Relaxed structures: Ca2AsH

Superlattices of Ca2AsH and Cd2AsH were built with (001) interfaces. Each has n planes of Ca and then n of Cd, and n was varied. Indices refer to the conventional cell of the ordered crystal (P4/mmm). Each stands free: its atoms and lattice relaxed, so the two kinds of layer share one in-plane lattice. The two pure crystals are given unstrained, in the same structure.

CaCdAsH (P4/mmm), 2 + 2 superlattice, unstable to distortion according to a learned potential, relaxed in PBEsol (VASP):
{"group": "P4/mmm", "cell": {"a": 4.557, "c": 15.026}, "sites": [["As", "1c", 0.5, 0.5, 0], ["As", "1d", 0.5, 0.5, 0.5], ["As", "2h", 0.5, 0.5, 0.2427], ["Ca", "4i", 0, 0.5, 0.3706], ["Cd", "4i", 0, 0.5, 0.1213], ["H", "2g", 0, 0, 0.1181], ["H", "2g", 0, 0, 0.367]]}

Cd2AsH (P4/mmm), unstable to distortion according to a learned potential, relaxed in PBEsol (VASP):
{"group": "P4/mmm", "cell": {"a": 4.368, "c": 3.761}, "sites": [["As", "1d", 0.5, 0.5, 0.5], ["Cd", "2f", 0, 0.5, 0], ["H", "1a", 0, 0, 0]]}
